Relaxed surfaces of FeNi2 (Cmmm)

Miller indices refer to the conventional cell with roughly a = 10.6 Å, b = 3.5 Å, c = 3.5 Å. A slab's termination, or an adsorbate's site, needn't be the most stable one. Unless it was free, the lattice is the bulk crystal's, which may come from another functional.

A (311) slab (12 Fe and 24 Ni atoms, net moment 53.6 μB), relaxed in r2SCAN:
36
Lattice="4.978 0 0 1.2466 6.492 0 0 0 24.3581" pbc="T T F"
Ni 2.484 1.415 7.136
Ni 4.96 1.409 7.131
Fe 1.23 3.521 7.059
Ni 3.728 3.556 7.125
Fe 4.902 5.771 7.129
Ni 2.427 5.719 7.166
Fe 3.736 2.114 9.082
Ni 1.24 2.159 9.117
Ni 4.982 4.335 9.121
Fe 2.485 4.351 9.138
Ni 3.722 6.483 9.136
Ni 6.21 6.481 9.14
Fe 1.236 0.707 11.147
Ni 3.727 0.722 11.158
Ni 2.49 2.907 11.163
Fe 4.977 2.924 11.179
Ni 1.244 5.059 11.162
Ni 3.733 5.059 11.165
Fe 2.495 1.491 13.211
Ni 4.982 1.476 13.2
Ni 1.245 3.63 13.193
Ni 3.734 3.631 13.197
Ni 2.488 5.783 13.195
Fe 4.979 5.766 13.179
Ni 2.491 0.039 15.241
Ni 1.256 2.207 15.222
Ni 3.746 2.209 15.218
Fe 2.493 4.338 15.22
Ni 4.974 4.355 15.237
Fe 4.973 0.084 15.276
Ni 1.247 0.783 17.222
Ni 3.75 0.789 17.227
Fe 5.054 2.918 17.229
Ni 2.551 2.97 17.192
Ni 1.25 5.134 17.233
Fe 3.748 5.169 17.3

A (100) slab (4 Fe and 8 Ni atoms, net moment 18.2 μB), relaxed in r2SCAN:
12
Lattice="3.519 0 0 0 3.521 0 0 0 22.968" pbc="T T F"
Fe 1.759 0 7.046
Ni 0 1.76 7.154
Ni 0 0 8.822
Ni 1.759 1.76 8.817
Fe 1.759 0 10.554
Ni 0 1.76 10.595
Fe 0 0 12.414
Ni 1.759 1.76 12.373
Ni 1.759 0 14.146
Ni 0 1.76 14.151
Ni 1.759 1.76 15.814
Fe 0 0 15.922

A (001) slab (6 Fe and 12 Ni atoms, net moment 27 μB), relaxed in r2SCAN with the first 6 atoms held:
18
Lattice="3.519 0 0 1.7595 5.311 0 0 0 22.9424" pbc="T T F"
Ni 1.759 0 10.591
Ni 3.519 1.759 10.591
Ni 1.759 3.552 10.591
Ni 0 0 12.351
Fe 1.759 1.738 12.351
Fe 3.519 3.573 12.351
Ni 1.759 0 7.137
Ni 3.519 1.776 7.177
Ni 1.759 3.535 7.177
Ni 0 0 8.843
Fe 1.759 1.712 8.812
Fe 3.519 3.599 8.812
Ni 1.759 0 14.108
Ni 3.519 1.773 14.123
Ni 1.759 3.538 14.123
Ni 0 0 15.785
Fe 1.759 1.713 15.874
Fe 3.519 3.598 15.874

A (511) slab (28 Fe and 56 Ni atoms, net moment 125.8 μB), relaxed in r2SCAN:
84
Lattice="4.978 0 0 -2.4819 16.3616 0 0 0 25.451" pbc="T T F"
Ni 2.502 0.042 7.192
Ni 0.013 0.053 7.201
Fe 3.744 2.045 7.596
Ni 1.26 2.079 7.672
Fe 2.543 10.178 7.69
Ni 0.048 10.389 7.702
Ni -0.068 4.139 8.233
Fe 2.415 4.183 8.209
Ni -1.27 12.374 8.208
Fe 1.247 12.408 8.203
Ni 1.224 6.24 8.723
Ni 3.695 6.247 8.717
Ni -0.002 14.445 8.677
Ni 2.486 14.456 8.666
Fe -0.043 8.349 9.018
Fe 1.25 0.154 9.208
Ni 3.731 0.183 9.246
Ni 2.431 8.306 9.189
Fe -1.272 10.476 9.74
Fe 0.003 2.319 9.812
Ni 2.5 2.303 9.809
Ni 1.235 10.454 9.781
Ni 1.232 4.381 10.326
Ni 3.724 4.377 10.327
Ni -0.008 12.56 10.306
Ni 2.481 12.562 10.322
Fe 2.489 6.433 10.796
Ni -0.007 6.502 10.808
Fe 1.246 14.619 10.764
Ni -1.241 14.655 10.838
Ni -1.256 8.585 11.345
Ni 0.002 0.411 11.397
Fe 2.494 0.429 11.432
Fe 1.225 8.601 11.367
Ni 3.74 2.5 11.95
Ni -0.007 10.678 11.907
Ni 2.487 10.677 11.903
Ni 1.246 2.498 11.951
Fe -0.008 4.583 12.448
Fe -1.241 12.753 12.441
Ni 1.239 12.769 12.45
Ni 2.483 4.582 12.472
Ni 1.251 6.708 12.979
Fe 3.742 6.708 13.003
Ni 0.013 14.882 13.001
Fe 2.493 14.899 13.01
Ni 1.247 0.613 13.548
Ni 3.741 0.613 13.544
Ni -0.005 8.79 13.501
Ni 2.488 8.792 13.5
Fe 1.24 10.861 14.019
Ni 0.013 2.705 14.106
Fe 2.509 2.689 14.084
Ni -1.246 10.88 14.054
Ni 3.741 4.789 14.643
Ni 2.493 12.997 14.613
Fe 1.245 4.857 14.655
Fe 0.007 13.033 14.687
Ni 0.01 6.913 15.124
Ni 2.502 6.909 15.125
Ni -1.228 15.09 15.128
Ni 1.26 15.092 15.145
Fe -1.247 8.972 15.639
Ni 1.234 8.987 15.642
Fe 0.028 0.814 15.711
Ni 2.499 0.836 15.67
Ni 0.003 11.107 16.205
Fe 2.484 11.137 16.243
Ni 1.303 2.984 16.262
Fe 3.778 2.942 16.433
Ni 0.039 5.044 16.734
Ni 2.51 5.05 16.728
Ni -1.234 13.196 16.785
Ni 1.254 13.207 16.774
Fe 1.32 7.108 17.242
Ni 3.802 7.151 17.218
Fe 0.005 15.244 17.248
Ni 2.522 15.277 17.243
Ni 3.686 0.902 17.749
Fe 1.191 1.112 17.761
Ni 2.474 9.211 17.779
Fe -0.009 9.245 17.855
Ni -1.256 11.237 18.25
Ni 1.232 11.248 18.259
